Monoclinic AgMgInTe3 from first principles

AgMgInTe3 was modelled from AgZnInTe3 (Cm; itself a constructed crystal) by replacing Zn by Mg.

How was it computed?
The geometry is from r2SCAN (VASP, 500 eV cutoff) under symmetry constraints. Single-point runs followed with the hybrid HSE06 (VASP). Values from PBEsol (VASP) follow a separate relaxation.

Computing times, on virtual CPUs of a shared AMD EPYC server
Method | k-points | One run
r2SCAN (VASP) | 8×6×8 | not given
r2SCAN (GPAW) | 8×6×8 | 12 min on 8 CPUs
PBEsol (VASP) | 8×6×8 | not given
PBE0-1/3 (VASP) | 5×4×5 | not given
HSE06 (VASP) | 8×6×8 | not given
One run is the wall time to compute the 6-atom cell from scratch, at fixed geometry with those k-points, plus any analysis of its bands, orbitals and charges, which differs between methods. HSE06 (VASP) takes its exact exchange from every second k-point along each axis.

Spin-orbit coupling is left out of the properties listed below, though the crystal holds Te.

Where are the atoms?
data_AgMgInTe3
_symmetry_space_group_name_H-M 'Cm'
_symmetry_Int_Tables_number 8
_cell_length_a 15.152
_cell_length_b 4.583
_cell_length_c 6.492
_cell_angle_alpha 90
_cell_angle_beta 115.23
_cell_angle_gamma 90
loop_
_atom_site_label
_atom_site_fract_x
_atom_site_fract_y
_atom_site_fract_z
Mg1 0.3403 0 0.3438
Ag1 0.0045 0 0.0028
In1 0.669 0 0.6877
Te1 0.171 0 0.4251
Te2 0.502 0 0.7599
Te3 0.8392 0 0.0969

What is known of its stability?
At 0 K, the machine-learned potential MACE-MPA-0 finds no imaginary vibration in a supercell of 48 atoms.

What does the calculation predict?
Method | Band gap (eV) | Formation energy (eV/atom) | Volume per atom (Å³) | Harmonic-mean electron mass (m_e)
r2SCAN | 0.78 | −0.586 | 33.99 | 0.124
HSE06 | 1.21 | n/a | n/a | n/a
PBEsol | 0.38 | −0.405 | 33.18 | 0.072

In r2SCAN the gap is nearly direct; the valence edge is mainly Te p and Ag d; the conduction edge is mainly In s and Te s. PBE0-1/3 typically makes a semiconductor's gap 1.1 eV too wide. The hybrid PBE0-1/3 in the program VASP disagrees on the band gap, giving 2.29 eV.